Relaxed structures: C2/c BiVO4(110) on C2/c Nb2O5(001)

1 cell of BiVO4(110) on 1 of Nb2O5(001), with [001] along [010]; the film is strained by +1.0% and −4.7% in the plane and +3.0% along its normal. The learned potential PET-MAD placed the film on the substrate, for up to three pairs of terminations. DFT then relaxed up to 6 Å on each side of the interface, with the rest of the substrate held and the rest of the film rigid, and the same atoms of each slab alone.

The interface (8 Bi, 14 Nb, 67 O and 8 V atoms), relaxed in r2SCAN+rVV10:
97
Lattice="4.868 0 0 -2.434 6.385 0 0 0 51.84" pbc="T T F"
O 4.671 0.32 6.71
O 2.279 1.423 7.658
O 0.837 4.542 7.864
Nb 3.737 0.073 8.106
Nb 1.222 2.748 8.454
O -0.355 1.913 9.011
O -2.128 5.799 9.416
O 2.129 3 9.955
O 2.753 0.402 10.364
O -0.501 3.965 10.947
Nb 3.684 2.138 11.042
Nb -1.184 5.736 10.976
O 0.351 1.166 11.671
O 2.153 5.054 12.18
O 2.71 2.166 12.54
O -0.352 6.043 13.05
Nb 1.175 1.456 13.706
O 0.486 3.24 13.702
Nb 1.175 5.024 13.698
O 4.516 0.438 14.354
O 2.71 4.315 14.864
O 2.158 1.446 15.217
O 0.352 5.323 15.727
Nb 3.693 0.736 16.383
O -0.486 2.52 16.379
Nb -1.175 4.304 16.375
O -2.082 6.103 17.031
O 2.158 3.595 17.542
O 2.71 0.726 17.894
O -0.352 4.603 18.404
Nb 1.175 0.016 19.06
O 0.486 1.8 19.056
Nb 1.175 3.584 19.052
O 2.082 5.382 19.709
O 2.677 2.879 20.282
O 2.163 0.027 20.556
O 0.334 3.896 21.103
O 4.403 1.121 21.698
Nb 1.303 5.728 21.701
Nb 3.672 2.9 21.784
O 2.806 4.721 22.367
O 2.321 2.178 23.137
O 0.313 5.775 23.211
O -0.271 3.289 23.841
O 0.474 0.552 24.395
Nb -1.195 5.219 24.401
Nb 1.197 2.426 24.564
O 2.216 4.071 25.046
O -0.236 5.44 25.886
O 1.192 1.962 26.529
Bi 1.771 5.67 27.144
O 2.828 3.706 27.786
V 2.033 2.27 28.055
O 0.373 4.477 28.202
O 3.285 1.08 28.282
O -1.861 6.016 29.099
V -0.612 4.868 29.525
O 1.221 2.288 29.566
O -1.206 3.541 30.423
Bi 4.301 1.137 30.52
O 0.527 5.578 30.587
Bi 1.797 3.89 31.914
O -1.934 5.95 31.958
O 2.434 1.468 32.285
O 0.008 2.486 32.681
V 1.756 0.112 33.032
O 0.589 5.358 33.323
O 2.947 3.94 33.937
V -0.658 2.797 34.229
O 1.086 0.419 34.579
O 3.509 1.483 35.048
O 0.592 3.341 35.308
Bi 1.765 5.409 35.418
Bi 1.767 1.797 36.668
O 2.939 3.863 36.771
O 0.019 5.725 37.041
O 0.007 0.395 37.501
V -0.68 4.405 37.853
O 0.588 3.267 38.144
O 2.946 1.849 38.757
V 4.209 0.706 39.049
O -1.35 4.713 39.4
O 1.073 5.777 39.869
O 0.549 1.317 40.113
Bi 1.721 3.314 40.186
O 2.982 1.758 41.556
Bi -0.747 6.003 41.562
O -0.08 3.763 41.84
O 2.375 4.858 42.493
V -0.736 2.381 42.626
O 0.621 1.296 42.928
O 0.179 6.121 43.672
V 1.576 5.058 44.021
O 3.398 2.509 44.132
O 1.028 3.595 44.669
Bi 1.587 1.377 44.843
O 2.49 5.913 45.121

The slab of C2/c Nb2O5(001) alone (14 Nb and 35 O atoms), relaxed in r2SCAN+rVV10:
49
Lattice="4.868 0 0 -2.434 6.385 0 0 0 33.6" pbc="T T F"
O 4.671 0.32 7.135
O 2.279 1.423 8.082
O 0.837 4.542 8.289
Nb 3.737 0.073 8.531
Nb 1.222 2.748 8.879
O -0.355 1.913 9.436
O -2.128 5.799 9.84
O 2.129 3 10.38
O 2.753 0.402 10.789
O -0.501 3.965 11.372
Nb -1.184 5.736 11.4
Nb 3.684 2.138 11.466
O 0.351 1.166 12.096
O 2.153 5.054 12.604
O 2.71 2.166 12.964
O -0.352 6.043 13.474
Nb 1.175 1.456 14.13
O 0.486 3.24 14.127
Nb 1.175 5.024 14.123
O 4.516 0.438 14.779
O 2.71 4.315 15.289
O 2.158 1.446 15.641
O 0.352 5.323 16.152
Nb 3.693 0.736 16.808
O -0.486 2.52 16.804
Nb -1.175 4.304 16.8
O -2.082 6.103 17.456
O 2.158 3.595 17.966
O 2.71 0.726 18.319
O -0.352 4.603 18.829
Nb 1.175 0.016 19.485
O 0.486 1.8 19.481
Nb 1.175 3.584 19.477
O 2.082 5.382 20.133
O 2.735 2.853 20.594
O -0.273 6.366 21
O 0.359 3.866 21.497
Nb 3.686 2.886 22.115
O 4.385 1.069 22.219
Nb 1.258 5.679 22.197
O 2.76 4.621 22.782
O 2.127 2.026 23.198
O 0.316 5.611 23.753
O -0.366 3.111 24.142
Nb 1.216 2.275 24.701
Nb -1.138 4.945 25.06
O 0.853 0.482 25.288
O 2.268 3.612 25.483
O -0.192 4.68 26.441

The strained slab of C2/c BiVO4(110) alone (8 Bi, 32 O and 8 V atoms), relaxed in r2SCAN+rVV10:
48
Lattice="4.868 0 0 -2.434 6.385 0 0 0 32" pbc="T T F"
O 1.053 1.316 6.929
Bi 1.933 5.848 7.209
O 2.508 3.638 7.395
O 0.137 4.707 7.902
V 1.964 2.167 8.034
O 3.367 1.108 8.374
O -1.958 5.922 9.107
V -0.601 4.832 9.413
O 1.156 2.351 9.56
O -1.257 3.453 10.205
Bi 4.29 1.215 10.493
O 0.548 5.463 10.477
Bi 1.816 3.896 11.86
O -1.876 5.899 11.918
O 2.434 1.47 12.211
O 0.022 2.49 12.637
V 1.769 0.116 12.988
O 0.603 5.362 13.279
O 2.961 3.944 13.893
V -0.644 2.801 14.185
O 1.099 0.423 14.535
O 3.522 1.487 15.004
O 0.605 3.345 15.264
Bi 1.778 5.413 15.374
Bi 1.78 1.801 16.624
O 2.953 3.868 16.727
O 0.033 5.729 16.997
O 0.021 0.399 17.457
V -0.666 4.41 17.809
O 0.601 3.271 18.1
O 2.959 1.853 18.713
V 4.222 0.71 19.005
O -1.336 4.717 19.356
O 1.087 5.781 19.825
O 0.562 1.321 20.069
Bi 1.735 3.318 20.142
O 2.995 1.762 21.512
Bi -0.734 6.008 21.518
O -0.066 3.767 21.796
O 2.389 4.862 22.449
V -0.722 2.385 22.582
O 0.634 1.3 22.884
O 0.193 6.125 23.628
V 1.59 5.062 23.977
O 3.411 2.513 24.088
O 1.042 3.599 24.625
Bi 1.601 1.381 24.799
O 2.504 5.917 25.077
